Relaxed point defects in ZrTi2O6 (P1)

Each is one defect in a periodic cell, named by the atoms that it adds and removes. Nearby atoms may have rearranged, and its site needn't be the most stable one. Unless it was free, the lattice is the bulk crystal's, which may come from another functional.

One interstitial Cu atom (CuO96Ti32Zr16, charge +3, atomic moments summing to 1.9 μB), loosely relaxed in HSE06:
145
Lattice="9.4365 -5.5436 0.0237 9.449 5.5445 0.0254 0.274 0.0124 14.9991" pbc="T T T"
O 5.838 -1.74 0.819
O 15.312 -1.739 0.837
O 10.546 3.826 0.831
O 10.928 -4.452 0.908
O 10.624 -1.757 0.95
O 10.9 1.148 0.908
O 15.6 1.082 0.929
O 6.175 1.108 0.959
O 8.259 -3.292 1.531
O 8.325 2.292 1.571
O 13.017 2.397 1.581
O 12.99 -3.093 1.655
O 8.442 -0.488 1.742
O 3.747 -0.382 1.707
O 17.869 -0.457 1.755
O 13.1 -0.359 1.75
Ti 9.501 3.465 2.442
Ti 4.873 -2.061 2.481
Ti 9.262 -2.13 2.467
Ti 14.539 -2.12 2.471
Cu 11.91 -1.699 2.47
Ti 2.482 0.692 2.479
Ti 7.21 0.724 2.526
Ti 16.632 0.717 2.501
Ti 11.928 1.084 2.514
O 5.967 -0.475 3.233
O 15.4 -0.514 3.243
O 1.219 -0.428 3.213
O 10.761 -0.371 3.232
O 6.078 -3.179 3.339
O 10.808 -3.049 3.307
O 6.148 2.317 3.383
O 10.827 2.436 3.366
O 8.19 -4.413 4.037
O 13.159 -1.769 4.013
O 8.466 -1.758 4.107
O 3.787 -1.736 4.094
O 3.437 1.127 4.077
O 8.22 1.105 4.089
O 12.939 1.187 4.119
O 8.505 3.769 4.105
Zr 9.634 -0.061 4.947
Zr 14.287 -0.063 4.942
Zr 4.859 -0.034 4.93
Zr 9.561 5.463 4.937
Ti 7.155 -2.862 5.027
Ti 11.942 -2.909 5.149
Ti 7.272 2.683 5.08
Ti 11.979 2.749 5.08
O 10.914 -4.384 5.822
O 6.239 1.147 5.821
O 15.65 1.143 5.812
O 10.951 1.18 5.824
O 5.996 -1.708 5.891
O 10.724 -1.707 5.902
O 15.424 -1.723 5.893
O 10.73 3.862 5.925
O 8.336 -3.184 6.601
O 13.073 -3.195 6.624
O 3.835 -0.505 6.63
O 8.579 -0.512 6.638
O 13.266 -0.526 6.625
O 8.366 2.355 6.628
O 13.079 2.375 6.644
O 17.975 -0.525 6.668
Ti 4.823 -2.02 7.53
Ti 9.527 -2.039 7.525
Ti 9.568 3.521 7.54
Ti 14.311 -2.008 7.555
Zr 2.49 0.664 7.561
Zr 7.231 0.664 7.553
Zr 11.935 0.677 7.559
Zr 16.658 0.697 7.568
O 10.823 -3.152 8.366
O 6.095 -3.148 8.352
O 1.032 -0.436 8.39
O 5.765 -0.427 8.406
O 10.49 -0.432 8.42
O 15.203 -0.435 8.409
O 6.114 2.395 8.354
O 10.825 2.392 8.371
O 3.674 -1.678 9.09
O 8.394 -1.69 9.094
O 13.127 -1.69 9.106
O 8.414 3.855 9.116
O 8.269 -4.432 9.247
O 3.558 1.112 9.242
O 8.277 1.111 9.263
O 13.001 1.11 9.259
Ti 7.166 -2.785 9.946
Ti 11.894 -2.774 9.955
Ti 4.839 -0.028 10.028
Ti 9.571 -0.027 10.041
Ti 7.191 2.756 9.95
Ti 11.9 2.755 9.956
Ti 14.268 -0.03 10.066
Ti 18.983 -0.031 10.068
O 5.893 -1.663 10.737
O 10.617 -1.664 10.762
O 15.341 -1.667 10.764
O 10.632 3.883 10.751
O 10.745 -4.439 10.895
O 6.02 1.117 10.905
O 10.745 1.116 10.909
O 15.462 1.114 10.91
O 8.092 -3.174 11.574
O 12.818 -3.173 11.593
O 3.762 -0.402 11.62
O 8.491 -0.397 11.643
O 13.204 -0.401 11.646
O 8.102 2.372 11.59
O 12.826 2.365 11.578
O 17.926 -0.399 11.653
Ti 2.511 0.734 12.377
Ti 7.239 0.747 12.42
Ti 11.968 0.749 12.447
Zr 4.863 -2.161 12.455
Zr 14.338 -2.172 12.49
Zr 9.563 -2.13 12.476
Ti 16.679 0.734 12.455
Zr 9.607 3.4 12.467
O 6.075 -0.486 13.233
O 1.327 -0.448 13.234
O 10.777 -0.461 13.29
O 15.48 -0.468 13.269
O 6.191 -3.311 13.48
O 10.904 -3.3 13.497
O 6.21 2.207 13.516
O 10.932 2.259 13.489
O 8.35 -4.391 13.963
O 3.662 1.173 13.968
O 8.381 1.151 13.997
O 13.092 1.186 13.978
O 8.578 -1.676 14.247
O 13.278 -1.671 14.222
O 3.84 -1.637 14.182
O 8.567 3.877 14.21
Ti 7.307 -2.885 14.944
Ti 12.083 -2.949 14.894
Zr 5.063 0.025 14.947
Zr 9.73 -5.496 14.979
Zr 9.757 0.046 14.991
Zr 14.425 0.032 14.976
Ti 7.418 2.635 14.969
Ti 12.059 2.727 14.967

One interstitial Cu atom (CuO96Ti32Zr16, charge +2, atomic moments summing to 1 μB), relaxed in HSE06:
145
Lattice="9.4365 -5.5436 0.0237 9.449 5.5445 0.0254 0.274 0.0124 14.9991" pbc="T T T"
O 10.49 -1.766 0.805
O 5.829 -1.729 0.824
O 10.549 3.832 0.838
O 10.928 -4.438 0.912
O 15.312 -1.734 0.863
O 10.905 1.146 0.913
O 15.6 1.091 0.941
O 6.188 1.113 0.964
O 8.254 -3.279 1.535
O 8.326 2.308 1.584
O 13.012 2.403 1.593
O 13.006 -3.103 1.651
O 3.745 -0.375 1.719
O 8.436 -0.476 1.75
O 13.123 -0.352 1.775
O 17.875 -0.445 1.766
Ti 9.309 -2.131 2.444
Ti 4.86 -2.055 2.473
Ti 14.508 -2.117 2.505
Cu 11.911 -1.695 2.465
Ti 2.485 0.72 2.487
Ti 7.218 0.728 2.531
Ti 16.63 0.724 2.509
Ti 11.93 1.037 2.518
Ti 9.516 3.471 2.455
O 5.969 -0.462 3.241
O 1.228 -0.418 3.217
O 10.744 -0.361 3.224
O 6.081 -3.165 3.345
O 10.804 -3.06 3.308
O 15.413 -0.5 3.258
O 6.162 2.331 3.389
O 10.837 2.443 3.369
O 8.188 -4.406 4.047
O 8.477 -1.756 4.097
O 3.791 -1.731 4.101
O 3.451 1.137 4.083
O 8.225 1.117 4.1
O 12.937 1.182 4.125
O 8.519 3.781 4.118
O 13.291 -1.792 4.164
Zr 9.637 -0.063 4.938
Zr 4.869 -0.029 4.938
Zr 9.586 5.497 4.944
Ti 7.169 -2.85 5.01
Zr 14.293 -0.064 4.957
Ti 11.994 -2.87 5.129
Ti 7.281 2.701 5.082
Ti 11.972 2.751 5.062
O 10.939 -4.373 5.826
O 6.245 1.16 5.828
O 10.95 1.185 5.823
O 15.667 1.156 5.821
O 6.003 -1.7 5.89
O 10.744 -1.699 5.897
O 15.472 -1.702 5.937
O 10.738 3.869 5.922
O 8.352 -3.175 6.603
O 13.088 -3.181 6.647
O 3.845 -0.497 6.635
O 8.585 -0.507 6.638
O 8.376 2.367 6.637
O 13.082 2.388 6.642
O 13.29 -0.504 6.662
O 18 -0.505 6.673
Ti 4.826 -2.014 7.525
Ti 9.538 -2.033 7.515
Ti 9.572 3.534 7.541
Ti 14.318 -2.002 7.562
Zr 2.494 0.68 7.556
Zr 7.239 0.671 7.56
Zr 11.938 0.694 7.557
Zr 16.66 0.699 7.571
O 6.102 -3.141 8.35
O 10.83 -3.14 8.364
O 1.045 -0.426 8.396
O 5.776 -0.421 8.407
O 10.499 -0.421 8.417
O 15.222 -0.428 8.434
O 6.124 2.4 8.363
O 10.835 2.405 8.371
O 3.684 -1.678 9.094
O 8.4 -1.684 9.089
O 13.139 -1.687 9.123
O 8.419 3.86 9.118
O 8.276 -4.426 9.246
O 3.565 1.118 9.242
O 8.287 1.119 9.264
O 13.005 1.114 9.264
Ti 7.173 -2.777 9.943
Ti 11.898 -2.77 9.959
Ti 4.845 -0.019 10.03
Ti 9.578 -0.022 10.038
Ti 7.19 2.766 9.959
Ti 11.907 2.765 9.964
Ti 14.269 -0.029 10.071
Ti 18.99 -0.025 10.069
O 5.9 -1.661 10.738
O 10.616 -1.661 10.756
O 15.343 -1.668 10.781
O 10.635 3.886 10.757
O 10.749 -4.434 10.889
O 6.028 1.122 10.904
O 10.754 1.121 10.903
O 15.467 1.113 10.911
O 8.092 -3.173 11.569
O 12.821 -3.167 11.587
O 3.766 -0.39 11.615
O 8.488 -0.385 11.632
O 8.105 2.377 11.593
O 12.834 2.372 11.581
O 13.206 -0.391 11.655
O 17.926 -0.39 11.656
Ti 2.514 0.746 12.393
Ti 7.246 0.755 12.434
Zr 14.325 -2.166 12.509
Zr 4.865 -2.142 12.461
Zr 9.559 -2.124 12.474
Ti 16.675 0.74 12.458
Ti 11.968 0.758 12.455
Zr 9.606 3.408 12.477
O 6.06 -0.464 13.242
O 1.323 -0.44 13.239
O 15.48 -0.463 13.281
O 10.764 -0.443 13.27
O 6.186 -3.306 13.48
O 10.905 -3.298 13.474
O 6.204 2.218 13.531
O 10.942 2.274 13.49
O 8.347 -4.381 13.968
O 3.65 1.189 13.958
O 8.378 1.163 13.995
O 13.092 1.192 13.991
O 8.527 -1.659 14.211
O 13.266 -1.657 14.236
O 3.838 -1.625 14.193
O 8.567 3.886 14.219
Ti 7.302 -2.868 14.948
Ti 12.034 -2.902 14.918
Zr 9.724 -5.487 14.983
Zr 9.755 0.036 14.997
Zr 14.426 0.037 14.991
Zr 5.043 0.064 14.951
Ti 7.407 2.652 14.991
Ti 12.064 2.731 14.979

One interstitial Cu atom (CuO96Ti32Zr16, charge +1), relaxed in HSE06:
145
Lattice="9.4365 -5.5436 0.0237 9.449 5.5445 0.0254 0.274 0.0124 14.9991" pbc="T T T"
O 10.47 -1.779 0.784
O 5.831 -1.729 0.83
O 10.552 3.824 0.839
O 10.932 -4.445 0.916
O 15.319 -1.733 0.854
O 6.219 1.095 0.942
O 10.925 1.12 0.918
O 15.635 1.1 0.945
O 8.276 -3.266 1.558
O 13.09 -3.223 1.581
O 8.34 2.301 1.577
O 13.007 2.406 1.605
O 3.74 -0.409 1.73
O 8.439 -0.472 1.764
O 17.886 -0.444 1.77
O 13.252 -0.274 1.767
Cu 11.888 -1.644 2.209
Ti 4.833 -2.07 2.47
Ti 9.371 -2.142 2.489
Ti 14.44 -2.123 2.48
Ti 2.487 0.714 2.492
Ti 7.213 0.722 2.528
Ti 16.639 0.714 2.523
Ti 11.943 0.921 2.526
Ti 9.538 3.454 2.467
O 5.966 -0.46 3.245
O 1.237 -0.443 3.218
O 15.435 -0.503 3.271
O 10.689 -0.348 3.261
O 6.075 -3.17 3.355
O 10.77 -3.148 3.37
O 6.136 2.343 3.374
O 10.841 2.433 3.372
O 8.176 -4.412 4.071
O 8.472 -1.759 4.116
O 13.25 -1.777 4.124
O 3.788 -1.738 4.111
O 3.454 1.131 4.081
O 8.203 1.128 4.104
O 12.927 1.169 4.137
O 8.521 3.779 4.117
Zr 14.301 -0.077 4.946
Zr 4.868 -0.034 4.938
Zr 9.594 5.503 4.937
Ti 7.155 -2.854 4.999
Ti 11.937 -2.851 5.041
Zr 9.612 -0.049 4.956
Ti 11.954 2.739 5.036
Ti 7.261 2.707 5.05
O 10.93 -4.374 5.83
O 6.232 1.163 5.826
O 10.94 1.185 5.836
O 15.653 1.156 5.831
O 5.995 -1.702 5.893
O 10.725 -1.699 5.899
O 15.456 -1.706 5.927
O 10.732 3.863 5.914
O 8.342 -3.172 6.614
O 13.074 -3.165 6.627
O 3.847 -0.49 6.644
O 8.367 2.374 6.627
O 13.075 2.392 6.649
O 8.565 -0.506 6.662
O 13.286 -0.499 6.659
O 18.001 -0.499 6.669
Ti 4.819 -2.018 7.518
Ti 9.526 -2.032 7.514
Ti 14.281 -2.017 7.539
Zr 2.497 0.706 7.54
Ti 9.57 3.533 7.525
Zr 7.221 0.691 7.561
Zr 11.939 0.699 7.562
Zr 16.654 0.697 7.57
O 6.1 -3.138 8.356
O 10.825 -3.134 8.369
O 1.051 -0.42 8.388
O 5.777 -0.419 8.416
O 10.496 -0.414 8.424
O 15.215 -0.423 8.433
O 6.113 2.406 8.362
O 10.832 2.411 8.373
O 3.687 -1.678 9.102
O 8.404 -1.688 9.108
O 13.129 -1.681 9.119
O 8.419 3.864 9.113
O 8.275 -4.427 9.249
O 3.567 1.121 9.241
O 8.282 1.122 9.265
O 13.003 1.117 9.269
Ti 7.167 -2.775 9.95
Ti 11.894 -2.765 9.96
Ti 4.839 -0.022 10.035
Ti 9.57 -0.022 10.043
Ti 7.186 2.771 9.955
Ti 11.91 2.766 9.966
Ti 14.276 -0.029 10.068
Ti 18.994 -0.029 10.059
O 5.897 -1.663 10.756
O 10.617 -1.658 10.767
O 15.336 -1.669 10.777
O 10.634 3.884 10.759
O 10.75 -4.434 10.883
O 6.025 1.121 10.906
O 10.75 1.123 10.91
O 15.477 1.113 10.91
O 8.099 -3.163 11.578
O 12.824 -3.162 11.58
O 3.764 -0.389 11.622
O 8.485 -0.381 11.639
O 8.103 2.385 11.587
O 12.839 2.38 11.585
O 13.208 -0.385 11.66
O 17.935 -0.387 11.655
Ti 2.504 0.752 12.392
Ti 7.241 0.758 12.441
Zr 14.324 -2.167 12.512
Zr 4.866 -2.142 12.486
Zr 9.574 -2.124 12.493
Ti 11.963 0.762 12.461
Ti 16.697 0.753 12.455
Zr 9.608 3.401 12.483
O 1.324 -0.438 13.24
O 6.054 -0.454 13.26
O 15.508 -0.47 13.258
O 10.761 -0.432 13.279
O 6.186 -3.316 13.507
O 10.923 -3.295 13.473
O 6.213 2.229 13.527
O 10.95 2.279 13.499
O 3.661 1.194 13.939
O 8.367 -4.37 13.967
O 8.39 1.177 13.98
O 13.103 1.205 13.986
O 3.837 -1.619 14.207
O 8.529 -1.646 14.216
O 13.282 -1.641 14.241
O 8.573 3.893 14.22
Ti 12.081 -2.914 14.947
Zr 9.725 -5.489 14.992
Ti 7.322 -2.856 14.985
Zr 9.735 0.046 15.015
Zr 5.03 0.077 14.977
Zr 14.475 0.072 14.958
Ti 7.409 2.662 15.004
Ti 12.075 2.722 15.008

One interstitial Cu atom (CuO96Ti32Zr16, atomic moments summing to 0.9 μB), relaxed in HSE06:
145
Lattice="9.4365 -5.5436 0.0237 9.449 5.5445 0.0254 0.274 0.0124 14.9991" pbc="T T T"
O 10.471 -1.785 0.769
O 5.832 -1.732 0.824
O 15.324 -1.726 0.836
O 10.553 3.817 0.836
O 10.943 -4.469 0.878
O 6.219 1.094 0.936
O 10.919 1.113 0.919
O 15.633 1.095 0.931
O 8.275 -3.274 1.537
O 13.095 -3.231 1.565
O 8.34 2.305 1.578
O 13.007 2.399 1.604
O 3.735 -0.428 1.713
O 8.442 -0.46 1.756
O 17.894 -0.446 1.764
O 13.247 -0.275 1.752
Cu 11.881 -1.631 2.179
Ti 9.375 -2.159 2.488
Ti 4.838 -2.078 2.467
Ti 14.435 -2.139 2.488
Ti 2.478 0.701 2.48
Ti 7.221 0.72 2.53
Ti 16.645 0.722 2.514
Ti 11.94 0.917 2.531
Ti 9.541 3.454 2.465
O 1.237 -0.455 3.216
O 5.968 -0.468 3.236
O 15.461 -0.501 3.249
O 6.074 -3.179 3.346
O 10.74 -3.179 3.276
O 10.7 -0.367 3.277
O 6.153 2.336 3.369
O 10.843 2.427 3.369
O 3.487 1.095 4.028
O 8.181 -4.414 4.064
O 3.789 -1.751 4.108
O 8.47 -1.764 4.119
O 13.318 -1.769 4.06
O 8.203 1.118 4.109
O 12.927 1.161 4.141
O 8.523 3.775 4.117
Zr 14.313 -0.089 4.922
Zr 4.876 -0.047 4.938
Zr 9.6 5.508 4.944
Ti 7.166 -2.858 5.016
Ti 11.968 -2.886 4.99
Zr 9.613 -0.067 4.973
Ti 7.266 2.701 5.046
Ti 11.958 2.733 5.042
O 10.918 -4.373 5.84
O 15.655 1.148 5.826
O 6.227 1.163 5.828
O 10.935 1.188 5.836
O 5.988 -1.709 5.893
O 15.468 -1.705 5.919
O 10.731 3.858 5.914
O 10.669 -1.648 5.987
O 8.329 -3.17 6.607
O 3.838 -0.494 6.641
O 13.288 -0.505 6.639
O 8.369 2.378 6.633
O 13.121 -3.178 6.724
O 8.529 -0.489 6.675
O 18.002 -0.495 6.674
O 13.071 2.386 6.654
Ti 4.811 -2.016 7.524
Ti 9.574 -2.009 7.459
Ti 14.274 -2.024 7.522
Zr 2.505 0.725 7.542
Ti 9.574 3.535 7.524
Zr 7.206 0.707 7.578
Zr 11.937 0.678 7.553
Zr 16.658 0.712 7.571
O 6.099 -3.124 8.358
O 10.826 -3.132 8.388
O 1.056 -0.415 8.394
O 5.76 -0.411 8.421
O 10.489 -0.401 8.448
O 15.22 -0.392 8.449
O 6.126 2.418 8.383
O 10.829 2.407 8.372
O 3.68 -1.682 9.107
O 13.125 -1.66 9.135
O 8.389 -1.648 9.146
O 8.423 3.877 9.119
O 8.277 -4.411 9.255
O 3.557 1.117 9.269
O 8.279 1.137 9.28
O 12.99 1.118 9.267
Ti 7.188 -2.748 9.937
Ti 11.894 -2.751 9.957
Ti 4.836 -0.016 10.049
Ti 7.187 2.783 9.956
Ti 11.904 2.758 9.965
Ti 9.552 -0.025 10.052
Ti 14.276 -0.026 10.061
Ti 18.994 -0.025 10.054
O 5.893 -1.653 10.762
O 10.613 -1.655 10.782
O 15.336 -1.661 10.783
O 10.634 3.884 10.762
O 10.74 -4.435 10.896
O 6.014 1.132 10.923
O 10.742 1.126 10.922
O 15.46 1.115 10.928
O 8.093 -3.157 11.581
O 12.821 -3.159 11.586
O 3.759 -0.395 11.63
O 8.102 2.387 11.597
O 12.836 2.378 11.591
O 8.479 -0.38 11.658
O 13.201 -0.388 11.668
O 17.93 -0.39 11.654
Ti 2.5 0.753 12.389
Ti 16.688 0.752 12.441
Zr 14.323 -2.17 12.508
Zr 4.869 -2.144 12.481
Zr 9.571 -2.13 12.499
Ti 7.24 0.762 12.452
Ti 11.962 0.757 12.457
Zr 9.61 3.397 12.483
O 1.324 -0.443 13.237
O 6.052 -0.455 13.264
O 15.511 -0.473 13.254
O 10.76 -0.437 13.279
O 6.181 -3.319 13.506
O 10.926 -3.297 13.465
O 6.215 2.235 13.529
O 10.945 2.275 13.505
O 3.668 1.191 13.929
O 8.371 -4.365 13.957
O 8.391 1.174 13.981
O 13.097 1.196 13.991
O 3.834 -1.627 14.204
O 8.525 -1.644 14.217
O 13.284 -1.644 14.233
O 8.575 3.893 14.216
Ti 12.085 -2.921 14.942
Zr 9.716 -5.493 14.981
Ti 7.323 -2.862 14.981
Zr 9.736 0.045 15.01
Zr 5.024 0.074 14.982
Zr 14.476 0.064 14.954
Ti 7.4 2.669 15.012
Ti 12.078 2.716 15.007

One interstitial Co atom (CoO96Ti32Zr16, charge +3), loosely relaxed in r2SCAN:
145
Lattice="9.4365 -5.5436 0.0237 9.449 5.5445 0.0254 0.274 0.0124 14.9991" pbc="T T T"
O 5.856 -1.731 0.821
O 15.314 -1.719 0.831
O 10.563 3.837 0.834
O 10.941 -4.451 0.926
O 10.909 1.14 0.927
O 15.613 1.086 0.942
O 10.682 -1.735 0.993
O 6.16 1.129 0.972
O 8.303 -3.315 1.509
O 8.34 2.268 1.548
O 13.044 2.361 1.566
O 12.977 -3.077 1.667
O 8.458 -0.492 1.74
O 3.763 -0.396 1.705
O 13.087 -0.416 1.75
O 17.878 -0.471 1.754
Ti 9.52 3.456 2.438
Ti 4.874 -2.069 2.475
Ti 9.296 -2.121 2.462
Ti 14.53 -2.112 2.467
Co 11.92 -1.723 2.474
Ti 2.493 0.683 2.486
Ti 7.211 0.727 2.521
Ti 16.651 0.724 2.509
Ti 11.941 1.025 2.516
O 1.235 -0.455 3.219
O 5.988 -0.495 3.237
O 15.414 -0.522 3.245
O 10.797 -0.434 3.238
O 6.093 -3.196 3.346
O 10.852 -3.037 3.294
O 6.138 2.301 3.394
O 10.825 2.404 3.374
O 8.222 -4.393 4.037
O 13.126 -1.752 3.97
O 8.482 -1.75 4.105
O 3.79 -1.732 4.081
O 3.454 1.136 4.077
O 8.233 1.116 4.083
O 12.956 1.187 4.111
O 8.505 3.768 4.094
Zr 4.879 -0.025 4.927
Zr 9.645 -0.049 4.942
Zr 14.307 -0.049 4.946
Zr 9.567 5.461 4.94
Ti 7.174 -2.851 5.029
Ti 11.943 -2.892 5.13
Ti 7.274 2.681 5.075
Ti 11.981 2.746 5.072
O 10.909 -4.375 5.813
O 6.243 1.151 5.832
O 10.956 1.187 5.827
O 15.659 1.152 5.82
O 6.009 -1.694 5.904
O 10.732 -1.697 5.913
O 15.425 -1.716 5.891
O 10.739 3.87 5.937
O 8.345 -3.194 6.598
O 13.083 -3.21 6.613
O 3.825 -0.514 6.606
O 8.578 -0.513 6.615
O 13.254 -0.542 6.599
O 8.378 2.337 6.623
O 13.089 2.358 6.633
O 17.96 -0.541 6.652
Ti 4.817 -2.015 7.526
Ti 9.53 -2.034 7.523
Ti 14.298 -2.014 7.545
Ti 9.561 3.519 7.542
Zr 7.231 0.644 7.565
Zr 2.488 0.654 7.552
Zr 11.941 0.656 7.561
Zr 16.665 0.684 7.584
O 6.082 -3.156 8.349
O 10.809 -3.162 8.364
O 1.027 -0.431 8.39
O 5.75 -0.426 8.408
O 10.486 -0.434 8.422
O 15.194 -0.432 8.407
O 6.103 2.386 8.351
O 10.814 2.377 8.371
O 3.653 -1.653 9.079
O 8.372 -1.653 9.079
O 13.106 -1.665 9.093
O 8.394 3.884 9.104
O 3.543 1.128 9.24
O 8.267 -4.407 9.254
O 8.272 1.132 9.267
O 12.994 1.129 9.26
Ti 7.15 -2.777 9.94
Ti 7.176 2.761 9.944
Ti 11.877 -2.775 9.95
Ti 4.81 -0.034 10.037
Ti 9.552 -0.035 10.049
Ti 11.882 2.757 9.953
Ti 14.251 -0.035 10.069
Ti 18.975 -0.031 10.077
O 5.879 -1.647 10.734
O 10.606 -1.653 10.766
O 15.331 -1.649 10.761
O 10.62 3.901 10.753
O 10.717 -4.406 10.921
O 5.992 1.145 10.914
O 10.719 1.141 10.924
O 15.435 1.147 10.923
O 8.073 -3.165 11.573
O 12.804 -3.172 11.593
O 3.747 -0.41 11.624
O 8.479 -0.408 11.642
O 13.188 -0.412 11.641
O 8.09 2.377 11.586
O 12.806 2.367 11.58
O 17.91 -0.408 11.65
Ti 2.5 0.737 12.395
Ti 7.221 0.746 12.407
Ti 11.949 0.746 12.443
Ti 16.666 0.738 12.445
Zr 4.862 -2.19 12.454
Zr 9.569 -2.161 12.49
Zr 14.333 -2.188 12.49
Zr 9.606 3.382 12.477
O 1.328 -0.468 13.242
O 6.082 -0.513 13.227
O 10.783 -0.487 13.294
O 15.479 -0.481 13.27
O 6.176 -3.337 13.507
O 10.896 -3.324 13.535
O 6.194 2.188 13.53
O 10.909 2.225 13.522
O 8.364 -4.362 13.939
O 3.674 1.186 13.965
O 8.377 1.176 13.977
O 13.097 1.202 13.964
O 13.282 -1.656 14.223
O 3.841 -1.629 14.181
O 8.56 3.9 14.21
O 8.589 -1.656 14.256
Ti 12.1 -2.927 14.926
Zr 5.074 0.031 14.926
Zr 9.729 -5.468 14.974
Ti 7.326 -2.879 14.955
Zr 9.751 0.078 14.97
Zr 14.435 0.055 14.96
Ti 7.417 2.65 14.972
Ti 12.074 2.723 14.982

One interstitial Co atom (CoO96Ti32Zr16, charge +1, atomic moments summing to 2 μB), loosely relaxed in r2SCAN:
145
Lattice="9.4365 -5.5436 0.0237 9.449 5.5445 0.0254 0.274 0.0124 14.9991" pbc="T T T"
O 5.852 -1.72 0.824
O 15.343 -1.706 0.826
O 10.572 3.841 0.837
O 10.942 -4.438 0.941
O 10.566 -1.705 0.861
O 6.198 1.119 0.945
O 10.922 1.126 0.929
O 15.642 1.107 0.953
O 8.32 -3.282 1.522
O 8.353 2.284 1.55
O 13.072 -3.198 1.599
O 13.045 2.356 1.573
O 8.434 -0.47 1.74
O 3.754 -0.427 1.715
O 13.217 -0.376 1.712
O 17.903 -0.448 1.76
Co 11.917 -1.707 2.431
Ti 4.847 -2.086 2.463
Ti 9.374 -2.093 2.477
Ti 14.473 -2.086 2.457
Ti 2.5 0.687 2.49
Ti 7.206 0.737 2.52
Ti 16.669 0.732 2.517
Ti 11.949 0.866 2.512
Ti 9.554 3.449 2.456
O 1.255 -0.475 3.225
O 5.98 -0.48 3.236
O 15.449 -0.503 3.257
O 10.684 -0.416 3.275
O 6.087 -3.189 3.358
O 10.785 -3.152 3.367
O 6.13 2.329 3.386
O 10.831 2.401 3.376
O 8.204 -4.393 4.069
O 3.79 -1.738 4.09
O 8.463 -1.738 4.118
O 13.225 -1.744 4.073
O 3.464 1.142 4.079
O 8.214 1.14 4.09
O 12.94 1.162 4.116
O 8.515 3.785 4.101
Zr 14.322 -0.051 4.943
Zr 4.884 -0.026 4.925
Zr 9.6 5.497 4.936
Ti 11.918 -2.855 5.027
Ti 7.179 -2.844 5.015
Zr 9.604 -0.026 4.967
Ti 7.262 2.707 5.044
Ti 11.953 2.733 5.021
O 10.92 -4.371 5.838
O 6.232 1.167 5.833
O 10.945 1.189 5.84
O 15.659 1.162 5.844
O 6.004 -1.686 5.906
O 10.726 -1.687 5.916
O 15.452 -1.695 5.92
O 10.742 3.868 5.924
O 8.35 -3.185 6.61
O 13.08 -3.184 6.622
O 3.837 -0.5 6.618
O 8.552 -0.512 6.649
O 13.279 -0.51 6.632
O 8.378 2.351 6.616
O 13.086 2.37 6.633
O 17.986 -0.516 6.652
Ti 4.814 -2.02 7.511
Ti 9.536 -2.029 7.515
Ti 14.269 -2.024 7.522
Zr 2.502 0.686 7.542
Ti 9.561 3.53 7.528
Zr 7.213 0.673 7.573
Zr 11.945 0.68 7.565
Zr 16.662 0.682 7.587
O 6.089 -3.146 8.357
O 10.81 -3.148 8.374
O 1.044 -0.418 8.393
O 5.761 -0.421 8.421
O 10.491 -0.42 8.426
O 15.207 -0.421 8.433
O 6.1 2.398 8.36
O 10.817 2.395 8.374
O 3.661 -1.651 9.089
O 8.387 -1.655 9.102
O 13.109 -1.653 9.105
O 8.397 3.891 9.098
O 8.271 -4.403 9.26
O 3.55 1.139 9.25
O 8.276 1.138 9.269
O 12.997 1.137 9.272
Ti 7.155 -2.768 9.945
Ti 7.169 2.774 9.947
Ti 11.882 -2.765 9.955
Ti 4.812 -0.03 10.049
Ti 11.889 2.768 9.957
Ti 9.548 -0.032 10.054
Ti 14.259 -0.036 10.068
Ti 18.99 -0.024 10.076
O 15.325 -1.653 10.775
O 5.879 -1.648 10.755
O 10.609 -1.645 10.772
O 10.622 3.905 10.761
O 10.714 -4.393 10.926
O 6 1.147 10.916
O 15.448 1.144 10.927
O 10.722 1.15 10.926
O 8.081 -3.153 11.581
O 12.806 -3.156 11.589
O 3.749 -0.397 11.631
O 8.474 -0.399 11.639
O 8.095 2.389 11.582
O 12.815 2.384 11.585
O 13.19 -0.397 11.653
O 17.919 -0.399 11.652
Ti 2.502 0.764 12.422
Ti 7.231 0.755 12.423
Ti 11.947 0.758 12.45
Ti 16.68 0.753 12.442
Zr 4.86 -2.174 12.487
Zr 9.595 -2.172 12.508
Zr 14.319 -2.185 12.517
Zr 9.61 3.38 12.493
O 1.332 -0.462 13.244
O 6.069 -0.487 13.249
O 10.771 -0.467 13.277
O 15.508 -0.485 13.253
O 6.17 -3.346 13.53
O 10.907 -3.327 13.541
O 6.207 2.209 13.531
O 10.922 2.239 13.53
O 8.377 -4.344 13.941
O 3.684 1.212 13.939
O 8.395 1.195 13.957
O 13.106 1.222 13.961
O 3.837 -1.611 14.2
O 8.556 -1.633 14.225
O 13.293 -1.62 14.233
O 8.575 3.92 14.214
Zr 5.045 0.074 14.949
Zr 14.481 0.1 14.939
Zr 9.739 -5.449 14.977
Ti 7.345 -2.855 14.986
Ti 12.12 -2.875 15.01
Zr 9.749 0.074 14.986
Ti 7.423 2.671 14.991
Ti 12.09 2.72 15.017
